Relaxed structures from a DFT study of these cases:
- tricarbonyl(trimethylenemethane)ruthenium adsorbed on 4H-SiC(0001), with one OH on each top Si atom
- the reaction Ru(tmm)(CO)3 → Ru(tmm)(CO)2* + CO (Ru(tmm)(CO)3 = tricarbonyl(trimethylenemethane)ruthenium) on 4H-SiC(0001), with one OH on each top Si atom
- the reaction O-H* + Ru(tmm)(CO)3 → O-Ru(CO)3(tmm·H)* (Ru(tmm)(CO)3 = tricarbonyl(trimethylenemethane)ruthenium) on 4H-SiC(0001), with one OH on each top Si atom

They can include metastable forms and reference structures, such as a clean host or a free molecule. Learned potentials proposed many of the starting structures, and made any amorphous part.

A slab (C55H30O15RuSi48), relaxed in r2SCAN+rVV10 with the first 36 atoms held:
149
Lattice="10.6518 0 0 -5.3259 9.2248 0 0 0 32.5" pbc="T T F"
H 0 0 6
H 5.326 0 6
H 2.663 1.538 6
H 7.989 1.538 6
H 0 3.075 6
H 5.326 3.075 6
H -2.663 4.613 6
H 2.663 4.613 6
H 0 6.15 6
H 5.326 6.15 6
H -2.663 7.688 6
H 2.663 7.688 6
C 0 0 7.098
C 5.326 0 7.098
C 2.663 1.537 7.098
C 7.989 1.537 7.098
C 0 3.075 7.098
C 5.326 3.075 7.098
C -2.663 4.612 7.098
C 2.663 4.612 7.098
C 0 6.15 7.098
C 5.326 6.15 7.098
C -2.663 7.687 7.098
C 2.663 7.687 7.098
Si 3.551 0 7.729
Si 8.876 0 7.729
Si 0.888 1.537 7.729
Si 6.214 1.537 7.729
Si -1.775 3.075 7.729
Si 3.551 3.075 7.729
Si 0.888 4.612 7.729
Si 6.214 4.612 7.729
Si -1.775 6.15 7.729
Si 3.551 6.15 7.729
Si -4.438 7.687 7.729
Si 0.888 7.687 7.729
C 3.551 0.001 9.617
C 8.877 0.001 9.617
C 0.888 1.536 9.617
C 6.214 1.536 9.617
C -1.775 3.076 9.617
C 3.551 3.076 9.617
C 0.888 4.611 9.617
C 6.214 4.611 9.617
C -1.775 6.151 9.617
C 3.551 6.151 9.617
C -4.438 7.686 9.617
C 0.888 7.686 9.617
Si 2.663 1.539 10.246
Si 7.989 1.539 10.246
Si 0 3.073 10.246
Si 5.326 3.073 10.245
Si -2.663 4.614 10.246
Si 2.663 4.614 10.246
Si 0 6.148 10.246
Si 5.327 6.148 10.246
Si -2.663 7.689 10.247
Si 2.663 7.689 10.246
Si -5.326 9.223 10.246
Si 0 9.223 10.246
C 2.664 1.542 12.129
C 7.99 1.542 12.129
C 0 3.071 12.13
C 5.327 3.07 12.128
C -2.663 4.618 12.13
C 2.663 4.617 12.129
C 0 6.145 12.13
C 5.326 6.146 12.13
C -2.663 7.692 12.13
C 2.663 7.691 12.129
C 0 9.22 12.128
C 5.326 9.221 12.129
Si 1.775 0.007 12.764
Si 7.101 0.006 12.763
Si 4.439 1.531 12.763
Si 9.765 1.531 12.765
Si 1.776 3.081 12.764
Si 7.102 3.081 12.763
Si -0.888 4.606 12.765
Si 4.439 4.606 12.762
Si -3.551 6.156 12.766
Si 1.775 6.156 12.764
Si -0.887 7.681 12.764
Si 4.438 7.681 12.764
C 1.781 0.018 14.654
C 7.107 0.016 14.653
C 4.444 1.521 14.655
C 9.77 1.521 14.659
C 1.781 3.092 14.654
C 7.108 3.092 14.653
C -0.883 4.596 14.657
C 4.444 4.595 14.652
C -3.546 6.168 14.661
C 1.781 6.167 14.657
C -0.881 7.671 14.655
C 4.444 7.671 14.656
Si 2.676 1.558 15.266
Si 8.001 1.555 15.264
Si 0.013 3.056 15.268
Si 5.34 3.055 15.26
Si -2.652 4.631 15.265
Si 2.676 4.631 15.261
Si 0.012 6.13 15.266
Si 5.335 6.13 15.265
Si -2.65 7.71 15.262
Si 2.675 7.707 15.266
Si -5.312 9.206 15.265
Si 0.014 9.206 15.263
O 2.781 1.631 16.913
O 8.096 1.621 16.91
O 0.14 2.995 16.913
O 5.463 2.988 16.907
O -2.539 4.703 16.915
O 2.795 4.703 16.909
O 5.412 6.043 16.915
O 0.103 6.051 16.917
O -2.549 7.801 16.91
O 2.773 7.786 16.915
O -5.203 9.127 16.914
O 0.122 9.13 16.912
H 1.99 2.006 17.331
H 7.293 1.977 17.32
H 1.992 5.036 17.338
H 7.303 5.018 17.349
H -0.686 5.643 17.308
H 4.61 5.649 17.298
H -3.337 8.203 17.311
H 1.975 8.163 17.318
H -0.686 8.787 17.325
H 4.637 8.793 17.328
H -0.65 2.679 17.375
H 4.656 2.685 17.351
H -2.573 6.604 19.153
H 6.258 6.811 19.177
O -1.541 3.025 19.5
O 4.409 3.588 19.607
C -3.495 6.541 19.719
C 8.274 3.617 20.01
C 5.384 3.961 20.077
Ru 6.954 4.655 20.924
C -3.449 6.711 21.136
H -1.338 6.23 21.247
H 5.044 6.741 21.334
C -2.285 6.174 21.77
C 5.972 6.463 21.819
C 6.871 3.548 22.481
H -2.233 6.171 22.852
H 5.965 6.467 22.902
O 6.836 2.924 23.44

A slab (C55H30O15RuSi48), relaxed in r2SCAN+rVV10 with the first 36 atoms held:
149
Lattice="10.6518 0 0 -5.3259 9.2248 0 0 0 32.5" pbc="T T F"
H 0 0 6
H 5.326 0 6
H 2.663 1.538 6
H 7.989 1.538 6
H 0 3.075 6
H 5.326 3.075 6
H -2.663 4.613 6
H 2.663 4.613 6
H 0 6.15 6
H 5.326 6.15 6
H -2.663 7.688 6
H 2.663 7.688 6
C 0 0 7.098
C 5.326 0 7.098
C 2.663 1.537 7.098
C 7.989 1.537 7.098
C 0 3.075 7.098
C 5.326 3.075 7.098
C -2.663 4.612 7.098
C 2.663 4.612 7.098
C 0 6.15 7.098
C 5.326 6.15 7.098
C -2.663 7.687 7.098
C 2.663 7.687 7.098
Si 3.551 0 7.729
Si 8.876 0 7.729
Si 0.888 1.537 7.729
Si 6.214 1.537 7.729
Si -1.775 3.075 7.729
Si 3.551 3.075 7.729
Si 0.888 4.612 7.729
Si 6.214 4.612 7.729
Si -1.775 6.15 7.729
Si 3.551 6.15 7.729
Si -4.438 7.687 7.729
Si 0.888 7.687 7.729
C 3.551 0.001 9.617
C 8.877 0.001 9.617
C 0.888 1.536 9.617
C 6.214 1.536 9.617
C -1.775 3.076 9.617
C 3.551 3.076 9.617
C 0.888 4.611 9.617
C 6.214 4.611 9.617
C -1.775 6.151 9.617
C 3.551 6.151 9.617
C -4.438 7.686 9.617
C 0.888 7.686 9.617
Si 2.663 1.539 10.246
Si 7.989 1.539 10.246
Si 0 3.073 10.246
Si 5.326 3.073 10.246
Si -2.663 4.614 10.246
Si 2.663 4.614 10.246
Si 0 6.148 10.246
Si 5.326 6.148 10.246
Si -2.663 7.689 10.246
Si 2.663 7.689 10.246
Si -5.326 9.223 10.246
Si 0 9.223 10.247
C 2.664 1.542 12.13
C 7.989 1.542 12.129
C 0 3.07 12.129
C 5.326 3.07 12.13
C -2.663 4.617 12.13
C 2.664 4.617 12.128
C 0 6.145 12.129
C 5.327 6.145 12.129
C -2.663 7.692 12.129
C 2.663 7.692 12.128
C 0 9.22 12.13
C 5.326 9.221 12.129
Si 1.775 0.006 12.764
Si 7.102 0.007 12.764
Si 4.438 1.531 12.766
Si 9.764 1.531 12.765
Si 1.776 3.082 12.763
Si 7.102 3.081 12.765
Si -0.887 4.606 12.764
Si 4.439 4.606 12.763
Si -3.55 6.156 12.765
Si 1.776 6.156 12.764
Si -0.887 7.68 12.764
Si 4.439 7.681 12.763
C 1.781 0.016 14.656
C 7.108 0.017 14.655
C 4.443 1.52 14.661
C 9.77 1.52 14.657
C 1.781 3.093 14.653
C 7.106 3.092 14.657
C -0.882 4.595 14.655
C 4.445 4.595 14.654
C -3.545 6.166 14.658
C 1.781 6.167 14.655
C -0.882 7.669 14.654
C 4.444 7.671 14.652
Si 2.672 1.558 15.266
Si 8.001 1.557 15.267
Si 0.013 3.056 15.261
Si 5.338 3.056 15.266
Si -2.65 4.632 15.268
Si 2.677 4.632 15.261
Si 0.013 6.129 15.266
Si 5.338 6.132 15.263
Si -2.65 7.706 15.265
Si 2.677 7.706 15.263
Si -5.314 9.204 15.266
Si 0.014 9.202 15.262
O 2.751 1.643 16.916
O 8.091 1.638 16.918
O 0.13 2.982 16.909
O 5.451 2.984 16.915
O -2.525 4.694 16.913
O 2.799 4.702 16.908
O 0.117 6.054 16.914
O 5.433 6.067 16.91
O -2.541 7.785 16.914
O 2.784 7.784 16.912
O -5.216 9.126 16.915
O 0.117 9.109 16.91
H 1.949 2.037 17.3
H 7.304 2.051 17.307
H -0.67 2.642 17.337
H 1.991 5.011 17.347
H -0.673 5.674 17.329
H 4.63 5.709 17.32
H -3.351 8.122 17.328
H 1.978 8.135 17.323
H -0.668 8.703 17.311
H 4.638 8.746 17.317
H 4.646 2.662 17.351
H 7.337 5.019 17.372
H 3.67 0.835 19.176
H 5.487 1.085 19.178
O 6.411 4.707 19.507
O 1.716 4.017 19.583
C 4.554 1.13 19.728
C 5.588 4.091 20.01
C 2.702 3.67 20.051
Ru 4.283 3.022 20.913
C 4.58 0.975 21.147
H 2.419 0.896 21.307
H 6.677 1.511 21.291
C 3.331 1.201 21.806
C 5.719 1.546 21.796
C 4.136 4.142 22.453
H 3.304 1.207 22.888
H 5.751 1.562 22.879
O 4.052 4.777 23.402

A slab (C55H30O15RuSi48), relaxed in r2SCAN+rVV10 with the first 36 atoms held:
149
Lattice="10.6518 0 0 -5.3259 9.2248 0 0 0 32.5" pbc="T T F"
H 0 0 6
H 5.326 0 6
H 2.663 1.538 6
H 7.989 1.538 6
H 0 3.075 6
H 5.326 3.075 6
H -2.663 4.613 6
H 2.663 4.613 6
H 0 6.15 6
H 5.326 6.15 6
H -2.663 7.688 6
H 2.663 7.688 6
C 0 0 7.098
C 5.326 0 7.098
C 2.663 1.537 7.098
C 7.989 1.537 7.098
C 0 3.075 7.098
C 5.326 3.075 7.098
C -2.663 4.612 7.098
C 2.663 4.612 7.098
C 0 6.15 7.098
C 5.326 6.15 7.098
C -2.663 7.687 7.098
C 2.663 7.687 7.098
Si 3.551 0 7.729
Si 8.876 0 7.729
Si 0.888 1.537 7.729
Si 6.214 1.537 7.729
Si -1.775 3.075 7.729
Si 3.551 3.075 7.729
Si 0.888 4.612 7.729
Si 6.214 4.612 7.729
Si -1.775 6.15 7.729
Si 3.551 6.15 7.729
Si -4.438 7.687 7.729
Si 0.888 7.687 7.729
C 3.551 0.001 9.617
C 8.877 0.001 9.617
C 0.888 1.536 9.617
C 6.214 1.536 9.617
C -1.775 3.076 9.617
C 3.551 3.076 9.617
C 0.888 4.611 9.617
C 6.214 4.611 9.617
C -1.775 6.151 9.617
C 3.551 6.151 9.616
C -4.438 7.686 9.617
C 0.888 7.686 9.617
Si 2.664 1.539 10.246
Si 7.989 1.539 10.246
Si 0 3.073 10.246
Si 5.326 3.073 10.246
Si -2.663 4.614 10.246
Si 2.663 4.614 10.246
Si 0 6.148 10.246
Si 5.326 6.148 10.246
Si -2.663 7.689 10.246
Si 2.663 7.689 10.246
Si -5.326 9.223 10.246
Si 0 9.223 10.247
C 2.664 1.542 12.129
C 7.989 1.542 12.13
C 0.001 3.07 12.129
C 5.327 3.07 12.13
C -2.662 4.616 12.129
C 2.663 4.617 12.128
C 0 6.146 12.13
C 5.326 6.145 12.129
C -2.663 7.692 12.13
C 2.663 7.692 12.128
C 0 9.22 12.13
C 5.326 9.221 12.128
Si 1.775 0.007 12.764
Si 7.101 0.006 12.764
Si 4.439 1.531 12.766
Si 9.765 1.531 12.764
Si 1.776 3.081 12.763
Si 7.101 3.082 12.766
Si -0.887 4.605 12.764
Si 4.438 4.605 12.762
Si -3.55 6.155 12.763
Si 1.776 6.156 12.764
Si -0.888 7.681 12.766
Si 4.438 7.682 12.762
C 1.78 0.018 14.655
C 7.106 0.017 14.653
C 4.445 1.52 14.659
C 9.77 1.521 14.656
C 1.782 3.092 14.653
C 7.106 3.093 14.66
C -0.882 4.594 14.655
C 4.443 4.595 14.653
C -3.546 6.166 14.654
C 1.781 6.167 14.656
C -0.884 7.67 14.66
C 4.443 7.672 14.652
Si 2.676 1.557 15.265
Si 8.001 1.556 15.265
Si 0.015 3.055 15.264
Si 5.337 3.057 15.268
Si -2.65 4.633 15.265
Si 2.675 4.632 15.263
Si 0.013 6.129 15.265
Si 5.336 6.132 15.256
Si -2.654 7.706 15.265
Si 2.675 7.708 15.264
Si -5.314 9.206 15.264
Si 0.013 9.204 15.269
O 2.775 1.634 16.914
O 8.108 1.624 16.911
O 0.144 2.985 16.909
O 5.427 2.982 16.92
O -2.533 4.716 16.915
O 2.781 4.71 16.912
O 0.11 6.05 16.915
O 5.423 6.057 16.904
O -2.576 7.777 16.914
O 2.778 7.785 16.913
O -5.211 9.13 16.914
O 0.138 9.133 16.915
H 1.978 2.016 17.317
H 7.309 1.975 17.334
H 4.628 2.597 17.314
H 1.98 5.072 17.323
H 7.347 5.12 17.34
H -0.691 5.673 17.312
H 4.619 5.687 17.303
H -3.36 8.195 17.303
H 1.981 8.16 17.321
H 4.63 8.787 17.323
H -0.641 2.644 17.364
H -0.631 8.752 17.366
H 6.008 4.683 19.312
H 6.139 6.514 19.3
O -1.321 2.988 19.507
O -0.924 7.725 19.516
C 6.277 5.589 19.845
C -1.703 3.942 20.012
C -1.472 6.853 20.014
Ru -2.41 5.459 20.935
C 6.193 5.601 21.271
H 6.284 3.44 21.422
H -4.076 7.732 21.402
C 6.542 4.371 21.91
C 6.707 6.778 21.899
C -1.212 5.372 22.419
H 6.604 4.343 22.991
H -3.879 6.807 22.979
O -0.531 5.323 23.336

A slab (C55H30O15RuSi48), relaxed in r2SCAN+rVV10 with the first 36 atoms held:
149
Lattice="10.6518 0 0 -5.3259 9.2248 0 0 0 32.5" pbc="T T F"
H 0 0 6
H 5.326 0 6
H 2.663 1.538 6
H 7.989 1.538 6
H 0 3.075 6
H 5.326 3.075 6
H -2.663 4.613 6
H 2.663 4.613 6
H 0 6.15 6
H 5.326 6.15 6
H -2.663 7.688 6
H 2.663 7.688 6
C 0 0 7.098
C 5.326 0 7.098
C 2.663 1.537 7.098
C 7.989 1.537 7.098
C 0 3.075 7.098
C 5.326 3.075 7.098
C -2.663 4.612 7.098
C 2.663 4.612 7.098
C 0 6.15 7.098
C 5.326 6.15 7.098
C -2.663 7.687 7.098
C 2.663 7.687 7.098
Si 3.551 0 7.729
Si 8.876 0 7.729
Si 0.888 1.537 7.729
Si 6.214 1.537 7.729
Si -1.775 3.075 7.729
Si 3.551 3.075 7.729
Si 0.888 4.612 7.729
Si 6.214 4.612 7.729
Si -1.775 6.15 7.729
Si 3.551 6.15 7.729
Si -4.438 7.687 7.729
Si 0.888 7.687 7.729
C 3.551 0.001 9.617
C 8.877 0.001 9.617
C 0.888 1.536 9.617
C 6.214 1.536 9.617
C -1.775 3.076 9.617
C 3.551 3.076 9.617
C 0.888 4.611 9.617
C 6.214 4.611 9.617
C -1.775 6.151 9.617
C 3.551 6.151 9.617
C -4.438 7.686 9.617
C 0.888 7.686 9.617
Si 2.663 1.539 10.246
Si 7.989 1.539 10.246
Si 0 3.073 10.246
Si 5.326 3.073 10.246
Si -2.662 4.614 10.246
Si 2.663 4.614 10.246
Si 0.001 6.148 10.246
Si 5.326 6.148 10.246
Si -2.662 7.689 10.246
Si 2.663 7.689 10.247
Si -5.326 9.223 10.246
Si 0.001 9.223 10.246
C 2.663 1.542 12.128
C 7.99 1.542 12.129
C 0.001 3.07 12.129
C 5.326 3.07 12.128
C -2.662 4.617 12.128
C 2.664 4.618 12.129
C 0.001 6.145 12.13
C 5.326 6.146 12.129
C -2.662 7.692 12.129
C 2.663 7.692 12.131
C 0.001 9.22 12.13
C 5.326 9.22 12.13
Si 1.776 0.007 12.764
Si 7.102 0.007 12.766
Si 4.438 1.53 12.763
Si 9.765 1.531 12.764
Si 1.777 3.081 12.763
Si 7.102 3.081 12.762
Si -0.887 4.606 12.765
Si 4.439 4.606 12.764
Si -3.55 6.157 12.763
Si 1.776 6.156 12.766
Si -0.887 7.68 12.764
Si 4.439 7.681 12.766
C 1.781 0.017 14.657
C 7.107 0.019 14.661
C 4.444 1.519 14.655
C 9.771 1.52 14.655
C 1.783 3.092 14.652
C 7.107 3.092 14.651
C -0.883 4.594 14.658
C 4.444 4.595 14.655
C -3.545 6.168 14.653
C 1.78 6.167 14.659
C -0.882 7.668 14.656
C 4.444 7.67 14.658
Si 2.676 1.558 15.266
Si 8.003 1.561 15.264
Si 0.016 3.055 15.261
Si 5.339 3.054 15.26
Si -2.653 4.632 15.262
Si 2.676 4.631 15.266
Si 0.011 6.128 15.27
Si 5.339 6.129 15.266
Si -2.651 7.706 15.263
Si 2.675 7.707 15.268
Si -5.313 9.205 15.266
Si 0.011 9.204 15.265
O 2.774 1.638 16.915
O 8.111 1.658 16.911
O 0.138 2.982 16.907
O 5.447 2.975 16.907
O -2.569 4.708 16.911
O 2.787 4.697 16.912
O 0.119 6.054 16.917
O 5.457 6.057 16.913
O -2.548 7.783 16.913
O 2.782 7.786 16.918
O -5.216 9.124 16.916
O 0.094 9.116 16.915
H 1.98 2.026 17.316
H 7.331 2.061 17.325
H -0.664 2.654 17.34
H 4.632 2.651 17.322
H 1.991 5.047 17.34
H 7.29 5.11 17.302
H -0.658 5.663 17.345
H 1.971 8.119 17.334
H -3.346 8.157 17.321
H -0.701 8.713 17.3
H 4.645 8.727 17.315
H 4.683 5.67 17.351
H 6.061 0.872 19.199
H 7.888 0.728 19.272
O -1.073 4.077 19.545
O 4.874 4.497 19.502
C 6.968 0.989 19.78
C -2.026 3.668 20.031
C 5.732 3.921 19.994
Ru 7.092 2.936 20.911
C 6.912 0.881 21.202
H 4.784 1.296 21.285
H 9.069 0.937 21.413
C 5.726 1.401 21.809
C 8.129 1.201 21.881
C 7.161 4.094 22.427
H 5.668 1.446 22.889
H 8.13 1.242 22.963
O 7.205 4.749 23.364

A slab (C55H30O15RuSi48), relaxed in r2SCAN+rVV10 with the first 36 atoms held:
149
Lattice="10.6518 0 0 -5.3259 9.2248 0 0 0 32.5" pbc="T T F"
H 0 0 6
H 5.326 0 6
H 2.663 1.538 6
H 7.989 1.538 6
H 0 3.075 6
H 5.326 3.075 6
H -2.663 4.613 6
H 2.663 4.613 6
H 0 6.15 6
H 5.326 6.15 6
H -2.663 7.688 6
H 2.663 7.688 6
C 0 0 7.098
C 5.326 0 7.098
C 2.663 1.537 7.098
C 7.989 1.537 7.098
C 0 3.075 7.098
C 5.326 3.075 7.098
C -2.663 4.612 7.098
C 2.663 4.612 7.098
C 0 6.15 7.098
C 5.326 6.15 7.098
C -2.663 7.687 7.098
C 2.663 7.687 7.098
Si 3.551 0 7.729
Si 8.876 0 7.729
Si 0.888 1.537 7.729
Si 6.214 1.537 7.729
Si -1.775 3.075 7.729
Si 3.551 3.075 7.729
Si 0.888 4.612 7.729
Si 6.214 4.612 7.729
Si -1.775 6.15 7.729
Si 3.551 6.15 7.729
Si -4.438 7.687 7.729
Si 0.888 7.687 7.729
C 0.888 1.539 9.617
C 6.214 1.538 9.617
C -1.775 3.074 9.617
C 3.551 3.074 9.617
C 0.888 4.614 9.617
C 6.214 4.613 9.617
C -1.775 6.149 9.617
C 3.551 6.149 9.617
C -4.438 7.689 9.617
C 0.888 7.688 9.617
C -1.775 9.223 9.617
C 3.551 9.224 9.617
Si 0 0.002 10.246
Si 5.326 0.001 10.246
Si 2.663 1.535 10.246
Si 7.989 1.536 10.246
Si 0 3.076 10.246
Si 5.326 3.076 10.246
Si -2.663 4.611 10.246
Si 2.663 4.611 10.245
Si 0 6.152 10.246
Si 5.327 6.152 10.246
Si -2.663 7.686 10.247
Si 2.663 7.685 10.246
C 0.001 0.005 12.13
C 5.326 0.004 12.129
C 2.664 1.532 12.129
C 7.989 1.533 12.128
C 0 3.079 12.129
C 5.326 3.079 12.129
C 2.663 4.608 12.128
C 7.99 4.608 12.129
C 0 6.155 12.13
C 5.327 6.155 12.13
C -2.663 7.682 12.131
C 2.664 7.682 12.129
Si -0.887 1.544 12.765
Si 4.439 1.543 12.764
Si 1.777 3.068 12.762
Si 7.102 3.069 12.762
Si -0.887 4.619 12.764
Si 4.438 4.619 12.763
Si 1.776 6.143 12.764
Si 7.102 6.143 12.766
Si -0.888 7.694 12.766
Si 4.439 7.695 12.764
Si -3.55 9.218 12.766
Si 1.776 9.218 12.763
C -0.883 1.556 14.658
C 4.444 1.554 14.655
C 1.783 3.058 14.651
C 7.107 3.058 14.652
C -0.881 4.63 14.656
C 4.444 4.63 14.654
C 1.781 6.132 14.657
C 7.107 6.131 14.661
C -0.882 7.704 14.659
C 4.444 7.706 14.655
C -3.546 9.208 14.659
C 1.781 9.207 14.653
Si 0.011 0.022 15.269
Si 5.339 0.02 15.266
Si 2.676 1.518 15.265
Si 7.999 1.517 15.262
Si 0.016 3.095 15.261
Si 5.339 3.095 15.26
Si -2.649 4.588 15.265
Si 2.676 4.592 15.265
Si 0.013 6.169 15.266
Si 5.336 6.171 15.264
Si -2.651 7.668 15.268
Si 2.675 7.668 15.263
O 0.117 0.094 16.917
O 5.459 0.092 16.913
O 8.084 1.441 16.912
O 2.788 1.453 16.911
O 0.144 3.165 16.906
O 5.445 3.175 16.908
O -2.542 4.493 16.912
O 2.774 4.512 16.915
O 0.111 6.25 16.916
O 5.419 6.261 16.914
O -2.545 7.589 16.918
O 2.778 7.591 16.913
H 9.989 0.484 17.342
H 7.291 1.041 17.304
H 1.991 1.106 17.34
H -0.659 3.482 17.348
H 4.628 3.499 17.321
H 1.979 4.125 17.315
H 7.328 4.093 17.326
H -0.681 6.643 17.316
H 4.623 6.664 17.298
H 1.981 7.219 17.321
H -3.357 7.259 17.333
H 4.685 0.477 17.353
H 5.973 5.264 19.178
H -2.857 5.464 19.263
O 4.893 1.609 19.504
O -1.082 2.18 19.554
C 6.878 5.18 19.767
C 5.729 2.218 19.998
C 8.609 2.562 20.045
Ru 7.051 3.251 20.917
C 6.808 5.301 21.188
H 4.694 4.824 21.257
H -1.687 5.312 21.416
C 5.634 4.752 21.79
C -2.623 5.024 21.879
C 7.15 2.107 22.443
H 5.568 4.715 22.87
H -2.629 4.992 22.961
O 7.207 1.459 23.384

A slab (C55H30O15RuSi48), relaxed in r2SCAN+rVV10 with the first 36 atoms held:
149
Lattice="10.6518 0 0 -5.3259 9.2248 0 0 0 32.5" pbc="T T F"
H 0 0 6
H 5.326 0 6
H 2.663 1.538 6
H 7.989 1.538 6
H 0 3.075 6
H 5.326 3.075 6
H -2.663 4.613 6
H 2.663 4.613 6
H 0 6.15 6
H 5.326 6.15 6
H -2.663 7.688 6
H 2.663 7.688 6
C 0 0 7.098
C 5.326 0 7.098
C 2.663 1.537 7.098
C 7.989 1.537 7.098
C 0 3.075 7.098
C 5.326 3.075 7.098
C -2.663 4.612 7.098
C 2.663 4.612 7.098
C 0 6.15 7.098
C 5.326 6.15 7.098
C -2.663 7.687 7.098
C 2.663 7.687 7.098
Si 3.551 0 7.729
Si 8.876 0 7.729
Si 0.888 1.537 7.729
Si 6.214 1.537 7.729
Si -1.775 3.075 7.729
Si 3.551 3.075 7.729
Si 0.888 4.612 7.729
Si 6.214 4.612 7.729
Si -1.775 6.15 7.729
Si 3.551 6.15 7.729
Si -4.438 7.687 7.729
Si 0.888 7.687 7.729
C 3.551 0.001 9.617
C 8.877 0.001 9.617
C 0.888 1.536 9.617
C 6.214 1.536 9.617
C -1.775 3.076 9.617
C 3.551 3.076 9.617
C 0.888 4.611 9.617
C 6.214 4.611 9.617
C -1.775 6.151 9.617
C 3.551 6.151 9.617
C -4.438 7.686 9.617
C 0.888 7.686 9.617
Si 2.664 1.539 10.246
Si 7.989 1.539 10.246
Si 0 3.073 10.246
Si 5.326 3.073 10.246
Si -2.663 4.614 10.246
Si 2.663 4.614 10.246
Si 0 6.148 10.246
Si 5.326 6.148 10.246
Si -2.663 7.689 10.246
Si 2.663 7.689 10.246
Si -5.326 9.223 10.246
Si 0 9.223 10.247
C 2.664 1.542 12.13
C 7.989 1.542 12.129
C 0 3.07 12.129
C 5.326 3.07 12.13
C -2.663 4.617 12.13
C 2.664 4.617 12.128
C 0 6.145 12.129
C 5.327 6.146 12.129
C -2.663 7.692 12.13
C 2.663 7.692 12.128
C 0 9.22 12.13
C 5.326 9.221 12.129
Si 1.776 0.006 12.765
Si 7.102 0.007 12.764
Si 4.438 1.531 12.766
Si 9.764 1.531 12.764
Si 1.776 3.082 12.763
Si 7.101 3.081 12.765
Si -0.887 4.606 12.764
Si 4.439 4.606 12.763
Si -3.55 6.156 12.765
Si 1.776 6.156 12.764
Si -0.888 7.68 12.764
Si 4.439 7.682 12.763
C 1.781 0.017 14.657
C 7.108 0.017 14.655
C 4.443 1.52 14.661
C 9.77 1.521 14.657
C 1.781 3.093 14.653
C 7.106 3.092 14.657
C -0.882 4.596 14.654
C 4.445 4.596 14.654
C -3.545 6.167 14.658
C 1.781 6.167 14.656
C -0.882 7.669 14.654
C 4.444 7.672 14.652
Si 2.672 1.558 15.267
Si 8.001 1.557 15.266
Si 0.013 3.056 15.261
Si 5.338 3.056 15.266
Si -2.65 4.632 15.268
Si 2.677 4.632 15.261
Si 0.013 6.129 15.266
Si 5.337 6.132 15.263
Si -2.65 7.707 15.265
Si 2.677 7.707 15.263
Si -5.314 9.205 15.265
Si 0.014 9.202 15.262
O 2.752 1.643 16.917
O 8.091 1.638 16.917
O 0.13 2.983 16.909
O 5.452 2.985 16.916
O -2.524 4.694 16.913
O 2.798 4.702 16.908
O 0.116 6.054 16.914
O 5.431 6.068 16.909
O -2.541 7.785 16.914
O 2.784 7.784 16.912
O -5.216 9.126 16.915
O 0.116 9.109 16.91
H 1.95 2.036 17.302
H 7.304 2.051 17.306
H -0.671 2.643 17.337
H 1.99 5.011 17.347
H -0.674 5.674 17.328
H 4.629 5.71 17.32
H -3.351 8.123 17.328
H 1.978 8.135 17.323
H -0.669 8.704 17.311
H 4.638 8.746 17.317
H 4.646 2.664 17.352
H 7.339 5.019 17.373
H 3.677 0.843 19.194
H 5.493 1.1 19.164
O 6.426 4.732 19.492
O 1.729 4.02 19.598
C 4.57 1.144 19.729
C 5.605 4.113 19.997
C 2.72 3.679 20.06
Ru 4.311 3.041 20.91
C 4.619 0.996 21.149
H 2.461 0.909 21.345
H 6.715 1.541 21.259
C 3.38 1.219 21.827
C 5.766 1.574 21.778
C 4.173 4.168 22.447
H 3.371 1.231 22.909
H 5.814 1.594 22.86
O 4.098 4.807 23.394
